Relaxed structures from a DFT study of an adlayer of MeCp on Hf/N-terminated HfN(100)

They can include metastable forms and reference structures, such as a clean host or a free molecule. Learned potentials proposed many of the starting structures, and made any amorphous part.

A slab (C12H14Hf60N60), relaxed in rev-vdW-DF2 with the first 60 atoms held:
146
Lattice="13.205 0 0 -6.2141 11.6514 0 0 0 27.5" pbc="T T F"
N 0.01 0 6
Hf 8.166 0.388 6
N 3.117 0.777 6
Hf 11.273 1.165 6
N 6.224 1.554 6
Hf 1.175 1.942 6
N 9.331 2.33 6
Hf 4.282 2.719 6
N -0.767 3.107 6
Hf 7.389 3.495 6
N 2.34 3.884 6
Hf 10.496 4.272 6
N 5.447 4.661 6
Hf 0.398 5.049 6
N 8.554 5.437 6
Hf 3.505 5.826 6
N -1.544 6.214 6
Hf 6.613 6.603 6
N 1.563 6.991 6
Hf -3.485 7.379 6
N 4.671 7.768 6
Hf -0.378 8.156 6
N 7.778 8.544 6
Hf 2.729 8.933 6
N -2.32 9.321 6
Hf 5.836 9.71 6
N 0.787 10.098 6
Hf -4.262 10.486 6
N 3.894 10.875 6
Hf -1.155 11.263 6
Hf 0.01 0 8.265
N 8.166 0.388 8.265
Hf 3.117 0.777 8.265
N 11.273 1.165 8.265
Hf 6.224 1.554 8.265
N 1.175 1.942 8.265
Hf 9.331 2.33 8.265
N 4.282 2.719 8.265
Hf -0.767 3.107 8.265
N 7.389 3.495 8.265
Hf 2.34 3.884 8.265
N 10.496 4.272 8.265
Hf 5.447 4.661 8.265
N 0.398 5.049 8.265
Hf 8.554 5.437 8.265
N 3.505 5.826 8.265
Hf -1.544 6.214 8.265
N 6.613 6.603 8.265
Hf 1.563 6.991 8.265
N -3.485 7.379 8.265
Hf 4.671 7.768 8.265
N -0.378 8.156 8.265
Hf 7.778 8.544 8.265
N 2.729 8.933 8.265
Hf -2.32 9.321 8.265
N 5.836 9.71 8.265
Hf 0.787 10.098 8.265
N -4.262 10.486 8.265
Hf 3.894 10.875 8.265
N -1.155 11.263 8.265
Hf 8.151 0.363 10.53
Hf 11.268 1.172 10.533
Hf 1.173 1.944 10.537
Hf 4.279 2.72 10.532
Hf 7.398 3.497 10.533
Hf 10.495 4.27 10.479
Hf 0.393 5.048 10.534
Hf 3.508 5.827 10.531
Hf 6.616 6.601 10.534
Hf -3.486 7.371 10.534
Hf -0.361 8.183 10.526
Hf 2.695 8.954 10.526
Hf 5.836 9.707 10.532
Hf -4.265 10.489 10.533
Hf -1.122 11.243 10.525
N 0.002 0.004 10.563
N 3.128 0.77 10.57
N 6.227 1.556 10.577
N 9.326 2.322 10.6
N -0.77 3.108 10.574
N 2.335 3.889 10.567
N 5.454 4.657 10.566
N 8.558 5.433 10.569
N -1.539 6.221 10.593
N 1.563 6.989 10.583
N 4.659 7.774 10.578
N 7.783 8.541 10.566
N -2.321 9.318 10.576
N 0.785 10.1 10.633
N 3.895 10.877 10.582
N 10.505 4.263 12.647
Hf 0.011 0.003 12.714
Hf 3.102 0.784 12.708
Hf 6.228 1.545 12.712
Hf 2.34 3.882 12.72
Hf 5.449 4.665 12.719
Hf 1.559 7.015 12.725
Hf 4.689 7.757 12.715
Hf 7.775 8.542 12.72
Hf -2.311 9.319 12.711
Hf 3.87 10.867 12.722
N 8.168 0.397 12.771
N 11.264 1.155 12.82
Hf 9.356 2.375 12.79
Hf -0.775 3.118 12.755
N 7.383 3.484 12.836
N 0.405 5.064 12.836
Hf 8.567 5.433 12.754
Hf -1.566 6.173 12.762
N -3.478 7.387 12.841
N -0.385 8.151 12.765
N 2.729 8.933 12.768
N -1.154 11.262 12.78
N 1.171 1.943 12.883
N 4.287 2.712 12.864
N 3.502 5.833 12.861
N 6.615 6.6 12.88
N 5.827 9.712 12.864
N -4.254 10.485 12.866
Hf 0.772 10.103 13.315
C 9.443 4.717 15.331
C 9.646 3.302 15.395
C -2.49 5.34 15.368
H 4.699 0.882 15.476
H 11.198 0.893 15.494
C 11.049 3.058 15.512
C -1.503 4.317 15.46
H 8.477 5.22 15.461
H -2.32 6.415 15.48
H 1.608 7.989 15.53
C 1.191 8.995 15.473
C 1.94 10.215 15.482
H 3.025 10.298 15.539
H -2.444 11.008 15.494
H 7.469 0.695 15.639
H 8.867 2.573 15.639
H -0.435 4.478 15.621
H -1.02 8.637 15.621
C -0.189 9.342 15.576
C 1.005 11.287 15.589
H -0.453 1.728 15.725
C -0.303 10.751 15.673
C -1.561 11.521 15.913
C 11.675 1.769 15.961
H -1.738 11.642 16.995
H 11.579 1.658 17.055

A slab (C12H14Hf60N60), relaxed in rev-vdW-DF2 with the first 60 atoms held:
146
Lattice="13.205 0 0 -6.2141 11.6514 0 0 0 27.5" pbc="T T F"
N 0.01 0 6
Hf 8.166 0.388 6
N 3.117 0.777 6
Hf 11.273 1.165 6
N 6.224 1.554 6
Hf 1.175 1.942 6
N 9.331 2.33 6
Hf 4.282 2.719 6
N -0.767 3.107 6
Hf 7.389 3.495 6
N 2.34 3.884 6
Hf 10.496 4.272 6
N 5.447 4.661 6
Hf 0.398 5.049 6
N 8.554 5.437 6
Hf 3.505 5.826 6
N -1.544 6.214 6
Hf 6.613 6.603 6
N 1.563 6.991 6
Hf -3.485 7.379 6
N 4.671 7.768 6
Hf -0.378 8.156 6
N 7.778 8.544 6
Hf 2.729 8.933 6
N -2.32 9.321 6
Hf 5.836 9.71 6
N 0.787 10.098 6
Hf -4.262 10.486 6
N 3.894 10.875 6
Hf -1.155 11.263 6
Hf 0.01 0 8.265
N 8.166 0.388 8.265
Hf 3.117 0.777 8.265
N 11.273 1.165 8.265
Hf 6.224 1.554 8.265
N 1.175 1.942 8.265
Hf 9.331 2.33 8.265
N 4.282 2.719 8.265
Hf -0.767 3.107 8.265
N 7.389 3.495 8.265
Hf 2.34 3.884 8.265
N 10.496 4.272 8.265
Hf 5.447 4.661 8.265
N 0.398 5.049 8.265
Hf 8.554 5.437 8.265
N 3.505 5.826 8.265
Hf -1.544 6.214 8.265
N 6.613 6.603 8.265
Hf 1.563 6.991 8.265
N -3.485 7.379 8.265
Hf 4.671 7.768 8.265
N -0.378 8.156 8.265
Hf 7.778 8.544 8.265
N 2.729 8.933 8.265
Hf -2.32 9.321 8.265
N 5.836 9.71 8.265
Hf 0.787 10.098 8.265
N -4.262 10.486 8.265
Hf 3.894 10.875 8.265
N -1.155 11.263 8.265
Hf 8.149 0.351 10.53
Hf 11.271 1.168 10.544
Hf 1.171 1.946 10.536
Hf 4.282 2.72 10.531
Hf 7.397 3.501 10.54
Hf 10.499 4.281 10.494
Hf 0.388 5.052 10.529
Hf 3.511 5.825 10.531
Hf 6.621 6.596 10.535
Hf -3.479 7.367 10.527
Hf -0.364 8.178 10.528
Hf 2.698 8.955 10.528
Hf 5.833 9.711 10.53
Hf -4.266 10.492 10.529
Hf -1.124 11.245 10.523
N 0.005 0.004 10.566
N 3.128 0.773 10.573
N 6.228 1.553 10.576
N 9.327 2.324 10.575
N -0.771 3.112 10.579
N 2.333 3.889 10.568
N 5.454 4.658 10.565
N 8.561 5.436 10.584
N -1.536 6.223 10.586
N 1.564 6.989 10.577
N 4.663 7.773 10.571
N 7.783 8.541 10.57
N -2.323 9.319 10.574
N 0.783 10.094 10.638
N 3.894 10.876 10.559
Hf 0.01 0.007 12.721
Hf 3.101 0.79 12.711
Hf 6.224 1.544 12.714
Hf 9.341 2.34 12.723
Hf 2.345 3.882 12.718
N 10.493 4.271 12.688
Hf 5.451 4.662 12.722
Hf 1.568 7.004 12.716
Hf 4.688 7.754 12.705
Hf 7.772 8.547 12.717
Hf -2.316 9.329 12.706
Hf 3.88 10.863 12.719
N 8.163 0.379 12.779
Hf -0.778 3.12 12.759
N 0.414 5.06 12.815
Hf 8.575 5.428 12.787
Hf -1.557 6.189 12.802
N -3.484 7.404 12.795
N -0.383 8.149 12.767
N 2.727 8.932 12.775
N -1.157 11.264 12.781
N 11.263 1.165 12.86
N 1.174 1.947 12.876
N 4.286 2.714 12.863
N 7.393 3.483 12.859
N 3.506 5.83 12.862
N 6.619 6.602 12.877
N 5.83 9.708 12.856
N -4.258 10.489 12.858
Hf 0.769 10.084 13.304
H 8.845 2.127 15.1
H 3.765 11.316 15.14
H 3.96 9.522 15.264
C -1.506 5.526 15.366
C -2.813 6.064 15.408
H -3.071 7.121 15.444
C -1.628 4.096 15.485
C 9.463 4.988 15.495
H -0.579 6.088 15.492
C 1.232 8.957 15.5
C 1.926 10.21 15.509
H 7.335 0.65 15.628
C 10.212 3.78 15.592
H 1.709 7.977 15.553
H -0.953 8.47 15.595
C -0.165 9.22 15.575
C 3.402 10.393 15.645
C -0.345 10.617 15.623
H -1.3 11.137 15.646
C 0.929 11.232 15.574
H -0.8 3.401 15.66
H 8.395 5.089 15.711
H 10.438 1.648 15.773
C 9.651 2.413 15.819
H 3.71 10.527 16.698
H 9.152 2.329 16.8

A slab (C18H21Hf60N60), relaxed in rev-vdW-DF2 with the first 60 atoms held:
159
Lattice="13.205 0 0 -6.2141 11.6514 0 0 0 27.5" pbc="T T F"
N 0.01 0 6
Hf 8.166 0.388 6
N 3.117 0.777 6
Hf 11.273 1.165 6
N 6.224 1.554 6
Hf 1.175 1.942 6
N 9.331 2.33 6
Hf 4.282 2.719 6
N -0.767 3.107 6
Hf 7.389 3.495 6
N 2.34 3.884 6
Hf 10.496 4.272 6
N 5.447 4.661 6
Hf 0.398 5.049 6
N 8.554 5.437 6
Hf 3.505 5.826 6
N -1.544 6.214 6
Hf 6.613 6.603 6
N 1.563 6.991 6
Hf -3.485 7.379 6
N 4.671 7.768 6
Hf -0.378 8.156 6
N 7.778 8.544 6
Hf 2.729 8.933 6
N -2.32 9.321 6
Hf 5.836 9.71 6
N 0.787 10.098 6
Hf -4.262 10.486 6
N 3.894 10.875 6
Hf -1.155 11.263 6
Hf 0.01 0 8.265
N 8.166 0.388 8.265
Hf 3.117 0.777 8.265
N 11.273 1.165 8.265
Hf 6.224 1.554 8.265
N 1.175 1.942 8.265
Hf 9.331 2.33 8.265
N 4.282 2.719 8.265
Hf -0.767 3.107 8.265
N 7.389 3.495 8.265
Hf 2.34 3.884 8.265
N 10.496 4.272 8.265
Hf 5.447 4.661 8.265
N 0.398 5.049 8.265
Hf 8.554 5.437 8.265
N 3.505 5.826 8.265
Hf -1.544 6.214 8.265
N 6.613 6.603 8.265
Hf 1.563 6.991 8.265
N -3.485 7.379 8.265
Hf 4.671 7.768 8.265
N -0.378 8.156 8.265
Hf 7.778 8.544 8.265
N 2.729 8.933 8.265
Hf -2.32 9.321 8.265
N 5.836 9.71 8.265
Hf 0.787 10.098 8.265
N -4.262 10.486 8.265
Hf 3.894 10.875 8.265
N -1.155 11.263 8.265
Hf 8.152 0.354 10.531
Hf 11.279 1.171 10.546
Hf 1.167 1.951 10.541
Hf 4.3 2.748 10.525
Hf 7.363 3.515 10.536
Hf 10.504 4.277 10.502
Hf 0.388 5.047 10.523
Hf 3.538 5.803 10.523
Hf 6.602 6.566 10.528
Hf -3.477 7.37 10.532
Hf -0.37 8.182 10.525
Hf 2.701 8.957 10.524
Hf 5.834 9.712 10.53
Hf -4.266 10.489 10.527
Hf -1.123 11.246 10.525
N 0.008 0.005 10.562
N 3.132 0.783 10.581
N 6.228 1.554 10.573
N 9.317 2.33 10.581
N -0.77 3.113 10.576
N 2.336 3.888 10.555
N 5.451 4.659 10.639
N 8.56 5.433 10.585
N -1.534 6.223 10.581
N 1.572 6.984 10.578
N 4.664 7.769 10.577
N 7.774 8.529 10.58
N -2.323 9.322 10.566
N 0.785 10.096 10.636
N 3.897 10.878 10.551
Hf 0.004 0.007 12.721
Hf 3.094 0.767 12.705
Hf 6.226 1.551 12.707
Hf 9.356 2.33 12.712
Hf 2.352 3.885 12.713
N 10.483 4.272 12.718
Hf 8.564 5.434 12.745
Hf 1.555 7.02 12.693
Hf 4.691 7.745 12.7
Hf 7.787 8.564 12.72
Hf -2.312 9.319 12.704
Hf 3.882 10.863 12.715
N 8.163 0.384 12.783
N 4.285 2.711 12.77
Hf -0.777 3.129 12.789
N 7.392 3.487 12.802
N 0.434 5.067 12.769
N 3.506 5.83 12.772
Hf -1.557 6.192 12.799
N 6.609 6.595 12.79
N -3.49 7.389 12.831
N -0.373 8.153 12.774
N 2.73 8.93 12.777
N -1.157 11.269 12.789
N 11.261 1.169 12.864
N 1.181 1.95 12.875
N 5.832 9.697 12.858
N -4.259 10.487 12.859
Hf 5.441 4.646 13.311
Hf 0.773 10.098 13.306
H 2.106 4.907 15.059
H 3.791 11.352 15.124
H 9.22 2.061 15.192
H 2.446 3.127 15.182
H 3.993 9.559 15.239
C -1.063 5.397 15.334
H -0.11 5.923 15.35
C -1.23 3.967 15.41
C 5.209 3.418 15.548
C 4.176 4.4 15.483
C 4.818 5.678 15.528
C -2.331 5.987 15.501
C 1.266 8.988 15.508
C 1.958 10.241 15.505
H 7.372 0.682 15.617
H 5.047 2.34 15.564
H -0.42 3.248 15.585
C 2.709 4.131 15.576
C 6.456 4.078 15.636
C 6.221 5.472 15.62
H 4.305 6.64 15.567
H -2.546 7.052 15.581
H 1.744 8.008 15.557
H -0.913 8.495 15.616
C -0.13 9.248 15.589
C 3.435 10.427 15.628
C -0.312 10.646 15.632
C 0.961 11.263 15.573
H 7.425 3.591 15.658
C 10.603 3.714 15.677
C 9.921 4.946 15.692
H 6.972 6.257 15.654
H -1.27 11.16 15.656
H 10.775 1.583 15.911
C 10.005 2.366 15.929
H 8.877 5.099 15.958
H 2.343 4.135 16.618
H 3.752 10.558 16.679
H 9.487 2.319 16.902

A slab (C18H21Hf60N60), relaxed in rev-vdW-DF2 with the first 60 atoms held:
159
Lattice="13.205 0 0 -6.2141 11.6514 0 0 0 27.5" pbc="T T F"
N 0.01 0 6
Hf 8.166 0.388 6
N 3.117 0.777 6
Hf 11.273 1.165 6
N 6.224 1.554 6
Hf 1.175 1.942 6
N 9.331 2.33 6
Hf 4.282 2.719 6
N -0.767 3.107 6
Hf 7.389 3.495 6
N 2.34 3.884 6
Hf 10.496 4.272 6
N 5.447 4.661 6
Hf 0.398 5.049 6
N 8.554 5.437 6
Hf 3.505 5.826 6
N -1.544 6.214 6
Hf 6.613 6.603 6
N 1.563 6.991 6
Hf -3.485 7.379 6
N 4.671 7.768 6
Hf -0.378 8.156 6
N 7.778 8.544 6
Hf 2.729 8.933 6
N -2.32 9.321 6
Hf 5.836 9.71 6
N 0.787 10.098 6
Hf -4.262 10.486 6
N 3.894 10.875 6
Hf -1.155 11.263 6
Hf 0.01 0 8.265
N 8.166 0.388 8.265
Hf 3.117 0.777 8.265
N 11.273 1.165 8.265
Hf 6.224 1.554 8.265
N 1.175 1.942 8.265
Hf 9.331 2.33 8.265
N 4.282 2.719 8.265
Hf -0.767 3.107 8.265
N 7.389 3.495 8.265
Hf 2.34 3.884 8.265
N 10.496 4.272 8.265
Hf 5.447 4.661 8.265
N 0.398 5.049 8.265
Hf 8.554 5.437 8.265
N 3.505 5.826 8.265
Hf -1.544 6.214 8.265
N 6.613 6.603 8.265
Hf 1.563 6.991 8.265
N -3.485 7.379 8.265
Hf 4.671 7.768 8.265
N -0.378 8.156 8.265
Hf 7.778 8.544 8.265
N 2.729 8.933 8.265
Hf -2.32 9.321 8.265
N 5.836 9.71 8.265
Hf 0.787 10.098 8.265
N -4.262 10.486 8.265
Hf 3.894 10.875 8.265
N -1.155 11.263 8.265
Hf 8.147 0.36 10.522
Hf 11.282 1.164 10.538
Hf 1.164 1.936 10.539
Hf 4.281 2.719 10.533
Hf 7.392 3.505 10.532
Hf 10.496 4.281 10.485
Hf 0.389 5.054 10.536
Hf 3.504 5.824 10.533
Hf 6.626 6.604 10.538
Hf -3.487 7.379 10.536
Hf -0.363 8.18 10.537
Hf 2.693 8.947 10.525
Hf 5.845 9.713 10.525
Hf -4.268 10.486 10.492
Hf -1.123 11.24 10.533
N 3.126 0.767 10.591
N 6.225 1.554 10.577
N 9.328 2.323 10.591
N -0.77 3.111 10.574
N 2.33 3.881 10.565
N 5.452 4.663 10.565
N 8.56 5.442 10.583
N -1.544 6.226 10.592
N 1.562 6.988 10.567
N 4.665 7.777 10.579
N 7.782 8.547 10.58
N -2.322 9.32 10.598
N 0.785 10.097 10.64
N 3.895 10.874 10.575
N -6.204 11.649 10.582
Hf 3.095 0.774 12.737
Hf 6.222 1.547 12.712
Hf 9.353 2.361 12.738
Hf -0.778 3.106 12.742
Hf 2.344 3.88 12.713
N 10.489 4.265 12.668
Hf 5.449 4.662 12.718
Hf 1.553 7.002 12.726
Hf 4.684 7.754 12.705
Hf -2.315 9.334 12.748
N -4.249 10.498 12.676
Hf 3.884 10.875 12.707
N 8.168 0.397 12.769
N 1.177 1.943 12.849
N 7.389 3.487 12.832
N 0.399 5.055 12.832
Hf 8.563 5.437 12.781
Hf -1.574 6.175 12.79
N -3.48 7.401 12.805
N -0.382 8.158 12.789
Hf 7.787 8.57 12.787
N 2.731 8.929 12.764
N 5.807 9.702 12.805
N -1.151 11.259 12.794
Hf -6.191 11.64 12.794
N 11.267 1.155 12.864
N 4.283 2.712 12.872
N 3.502 5.829 12.863
N 6.616 6.611 12.882
Hf 0.812 10.107 13.31
H 0.531 6.863 15.093
H 2.316 7.147 15.237
C -2.182 5.615 15.295
C 7.842 9.44 15.287
C -1.596 4.326 15.438
C 9.598 5.444 15.389
H 7.204 8.556 15.405
C 7.367 10.801 15.352
H 7.69 2.615 15.472
H -0.525 4.129 15.535
H -1.668 6.565 15.479
C 1.106 8.922 15.501
C -3.961 9.474 15.494
H 3.212 9.681 15.534
C 2.144 9.902 15.532
H 6.322 11.088 15.501
H 8.308 0.475 15.62
H 0.522 1.929 15.65
C 10.568 3.378 15.589
C 9.322 4.07 15.597
H 8.881 6.253 15.56
C 1.316 7.446 15.614
H -3.324 8.594 15.602
H -1.121 9.176 15.646
C -0.137 9.631 15.553
C 0.153 11.027 15.613
C 1.556 11.182 15.613
C -4.727 11.644 15.618
H 5.64 0.182 15.668
H 2.293 2.013 15.737
C -3.569 10.826 15.661
H 10.706 2.314 15.794
H 7.195 4.256 15.9
H -2.57 11.173 15.918
C 7.997 3.514 16.034
C 1.414 1.428 16.054
H 1.285 7.097 16.662
H 8.028 3.239 17.101
H 1.362 1.49 17.154

A slab (C18H21Hf60N60), relaxed in rev-vdW-DF2 with the first 60 atoms held:
159
Lattice="13.205 0 0 -6.2141 11.6514 0 0 0 27.5" pbc="T T F"
N 0.01 0 6
Hf 8.166 0.388 6
N 3.117 0.777 6
Hf 11.273 1.165 6
N 6.224 1.554 6
Hf 1.175 1.942 6
N 9.331 2.33 6
Hf 4.282 2.719 6
N -0.767 3.107 6
Hf 7.389 3.495 6
N 2.34 3.884 6
Hf 10.496 4.272 6
N 5.447 4.661 6
Hf 0.398 5.049 6
N 8.554 5.437 6
Hf 3.505 5.826 6
N -1.544 6.214 6
Hf 6.613 6.603 6
N 1.563 6.991 6
Hf -3.485 7.379 6
N 4.671 7.768 6
Hf -0.378 8.156 6
N 7.778 8.544 6
Hf 2.729 8.933 6
N -2.32 9.321 6
Hf 5.836 9.71 6
N 0.787 10.098 6
Hf -4.262 10.486 6
N 3.894 10.875 6
Hf -1.155 11.263 6
Hf 0.01 0 8.265
N 8.166 0.388 8.265
Hf 3.117 0.777 8.265
N 11.273 1.165 8.265
Hf 6.224 1.554 8.265
N 1.175 1.942 8.265
Hf 9.331 2.33 8.265
N 4.282 2.719 8.265
Hf -0.767 3.107 8.265
N 7.389 3.495 8.265
Hf 2.34 3.884 8.265
N 10.496 4.272 8.265
Hf 5.447 4.661 8.265
N 0.398 5.049 8.265
Hf 8.554 5.437 8.265
N 3.505 5.826 8.265
Hf -1.544 6.214 8.265
N 6.613 6.603 8.265
Hf 1.563 6.991 8.265
N -3.485 7.379 8.265
Hf 4.671 7.768 8.265
N -0.378 8.156 8.265
Hf 7.778 8.544 8.265
N 2.729 8.933 8.265
Hf -2.32 9.321 8.265
N 5.836 9.71 8.265
Hf 0.787 10.098 8.265
N -4.262 10.486 8.265
Hf 3.894 10.875 8.265
N -1.155 11.263 8.265
Hf 8.189 0.416 10.524
Hf 11.241 1.186 10.522
Hf 1.19 1.967 10.528
Hf 4.255 2.736 10.525
Hf 7.419 3.476 10.519
Hf 10.481 4.241 10.526
Hf 0.431 5.035 10.53
Hf 3.484 5.797 10.528
Hf 6.608 6.602 10.53
Hf -3.47 7.414 10.519
Hf -0.404 8.175 10.528
Hf 2.721 8.928 10.537
Hf 5.836 9.712 10.53
Hf -4.233 10.469 10.52
Hf -1.169 11.228 10.528
N 0.015 0.013 10.592
N 3.119 0.775 10.566
N 6.209 1.546 10.588
N 9.331 2.332 10.63
N -0.765 3.109 10.571
N 2.34 3.879 10.64
N 5.452 4.654 10.566
N 8.563 5.448 10.568
N -1.543 6.198 10.588
N 1.553 6.995 10.554
N 4.66 7.757 10.565
N 7.78 8.545 10.555
N -2.321 9.322 10.638
N 0.796 10.11 10.562
N 3.892 10.874 10.566
Hf 3.123 0.771 12.702
Hf 6.26 1.566 12.699
Hf -0.772 3.11 12.711
Hf 5.42 4.677 12.697
Hf 8.542 5.412 12.697
Hf -1.549 6.254 12.702
Hf 1.593 6.96 12.704
Hf 4.687 7.791 12.712
Hf 7.781 8.537 12.701
Hf 0.759 10.066 12.718
Hf 3.882 10.895 12.714
Hf 6.99 11.632 12.704
N 8.159 0.391 12.762
N 11.281 1.166 12.772
N 1.171 1.933 12.784
N 4.293 2.707 12.789
N 7.394 3.494 12.781
N 10.499 4.281 12.777
N 0.391 5.047 12.788
N 3.503 5.818 12.781
N -3.483 7.37 12.773
N -0.384 8.153 12.782
N -4.271 10.497 12.781
N -1.148 11.27 12.778
N 6.616 6.594 12.871
N 2.726 8.934 12.857
N 5.838 9.717 12.87
Hf 9.338 2.334 13.314
Hf 2.341 3.86 13.299
Hf -2.348 9.33 13.294
H 0.736 6.668 15.066
H 0.488 10.873 15.102
H 2.493 7.112 15.208
H 0.888 9.108 15.162
H 6.387 3.805 15.34
H 9.855 0.12 15.526
C 9.606 1.18 15.467
C 8.293 1.746 15.549
H 11.62 2.169 15.539
C 10.535 2.266 15.513
C 1.159 3.901 15.54
C 3.383 4.48 15.536
C 2.058 5.013 15.496
C -1.81 8.288 15.524
C -1.204 9.585 15.486
C -2.27 10.538 15.534
H 7.359 1.19 15.621
H 1.531 1.697 15.644
H 4.136 2.38 15.636
C 1.928 2.71 15.62
C 3.293 3.067 15.619
C 9.79 3.47 15.628
H 0.073 3.974 15.587
H 4.294 5.076 15.569
H 7.536 5.143 15.613
C 1.689 6.456 15.597
H -1.278 7.339 15.588
H -3.955 7.654 15.627
C -3.22 8.456 15.603
C -3.499 9.837 15.614
C 0.253 9.904 15.591
H -4.49 10.286 15.629
H -2.143 11.62 15.57
C 8.412 3.157 15.669
H 10.207 4.476 15.665
C 7.286 4.109 15.906
H 1.513 6.78 16.639
H 0.591 10.028 16.636
H 7.007 4.128 16.973

A slab (C18H21Hf60N60), relaxed in rev-vdW-DF2 with the first 60 atoms held:
159
Lattice="13.205 0 0 -6.2141 11.6514 0 0 0 27.5" pbc="T T F"
N 0.01 0 6
Hf 8.166 0.388 6
N 3.117 0.777 6
Hf 11.273 1.165 6
N 6.224 1.554 6
Hf 1.175 1.942 6
N 9.331 2.33 6
Hf 4.282 2.719 6
N -0.767 3.107 6
Hf 7.389 3.495 6
N 2.34 3.884 6
Hf 10.496 4.272 6
N 5.447 4.661 6
Hf 0.398 5.049 6
N 8.554 5.437 6
Hf 3.505 5.826 6
N -1.544 6.214 6
Hf 6.613 6.603 6
N 1.563 6.991 6
Hf -3.485 7.379 6
N 4.671 7.768 6
Hf -0.378 8.156 6
N 7.778 8.544 6
Hf 2.729 8.933 6
N -2.32 9.321 6
Hf 5.836 9.71 6
N 0.787 10.098 6
Hf -4.262 10.486 6
N 3.894 10.875 6
Hf -1.155 11.263 6
Hf 0.01 0 8.265
N 8.166 0.388 8.265
Hf 3.117 0.777 8.265
N 11.273 1.165 8.265
Hf 6.224 1.554 8.265
N 1.175 1.942 8.265
Hf 9.331 2.33 8.265
N 4.282 2.719 8.265
Hf -0.767 3.107 8.265
N 7.389 3.495 8.265
Hf 2.34 3.884 8.265
N 10.496 4.272 8.265
Hf 5.447 4.661 8.265
N 0.398 5.049 8.265
Hf 8.554 5.437 8.265
N 3.505 5.826 8.265
Hf -1.544 6.214 8.265
N 6.613 6.603 8.265
Hf 1.563 6.991 8.265
N -3.485 7.379 8.265
Hf 4.671 7.768 8.265
N -0.378 8.156 8.265
Hf 7.778 8.544 8.265
N 2.729 8.933 8.265
Hf -2.32 9.321 8.265
N 5.836 9.71 8.265
Hf 0.787 10.098 8.265
N -4.262 10.486 8.265
Hf 3.894 10.875 8.265
N -1.155 11.263 8.265
Hf 8.147 0.354 10.525
Hf 11.281 1.165 10.55
Hf 1.161 1.937 10.545
Hf 4.28 2.719 10.53
Hf 7.395 3.503 10.539
Hf 10.501 4.28 10.492
Hf 0.385 5.049 10.528
Hf 3.509 5.822 10.527
Hf 6.627 6.604 10.538
Hf -3.488 7.378 10.534
Hf -0.37 8.183 10.533
Hf 2.695 8.957 10.522
Hf 5.845 9.716 10.522
Hf -4.274 10.487 10.499
Hf -1.129 11.24 10.533
N 3.122 0.766 10.571
N 6.224 1.552 10.573
N 9.329 2.323 10.574
N -0.771 3.11 10.589
N 2.329 3.884 10.566
N 5.455 4.66 10.565
N 8.564 5.441 10.584
N -1.542 6.228 10.592
N 1.561 6.99 10.576
N 4.665 7.778 10.571
N 7.78 8.546 10.586
N -2.33 9.321 10.594
N 0.782 10.096 10.639
N 3.899 10.877 10.561
N -6.206 11.65 10.587
Hf 3.102 0.798 12.716
Hf 6.223 1.544 12.71
Hf 9.335 2.344 12.719
Hf 2.345 3.886 12.714
N 10.499 4.27 12.68
Hf 5.451 4.662 12.722
Hf 1.565 7.004 12.713
Hf 4.679 7.746 12.694
Hf -2.335 9.339 12.744
N -4.258 10.489 12.697
Hf 3.879 10.871 12.714
N 8.161 0.385 12.772
Hf -0.785 3.117 12.781
N 0.411 5.063 12.808
Hf 8.574 5.428 12.776
Hf -1.557 6.193 12.798
N -3.484 7.398 12.79
N -0.384 8.157 12.785
Hf 7.776 8.553 12.803
N 2.729 8.931 12.764
N 5.803 9.704 12.768
N -1.157 11.261 12.801
Hf -6.185 11.64 12.812
N 11.268 1.159 12.869
N 1.176 1.947 12.871
N 4.284 2.718 12.86
N 7.394 3.484 12.859
N 3.503 5.83 12.864
N 6.616 6.604 12.885
Hf 0.791 10.088 13.315
H 9.395 1.757 15.093
H 4.076 9.608 15.142
H 3.865 11.406 15.147
H 3.518 1.031 15.175
C -1.265 5.124 15.423
C 9.64 5.128 15.437
C -2.396 5.963 15.364
H 6.228 9.215 15.368
C 7.22 9.659 15.355
C -5.693 11.064 15.387
C -1.714 3.771 15.508
H -0.227 5.451 15.49
H -2.399 7.048 15.454
H 1.866 8.011 15.546
C -4.774 8.954 15.472
C 1.373 8.984 15.507
C 2.046 10.248 15.489
H 12.991 0.199 15.596
H 7.421 0.673 15.605
C 10.073 3.79 15.564
H 8.62 5.475 15.637
H 8.527 7.876 15.605
H -0.789 8.451 15.644
C -0.023 9.221 15.608
C -3.722 9.914 15.624
C 3.522 10.448 15.597
C -0.226 10.618 15.646
C -4.287 11.201 15.605
C 1.035 11.252 15.569
H 1.952 1.708 15.695
H -1.083 2.903 15.727
H 8.12 2.88 15.668
H -1.181 11.13 15.686
C 2.633 0.856 15.833
C 9.18 2.609 15.779
H -2.689 9.671 15.868
H 3.863 10.506 16.646
H 9.316 2.166 16.782
H 3.052 0.92 16.852
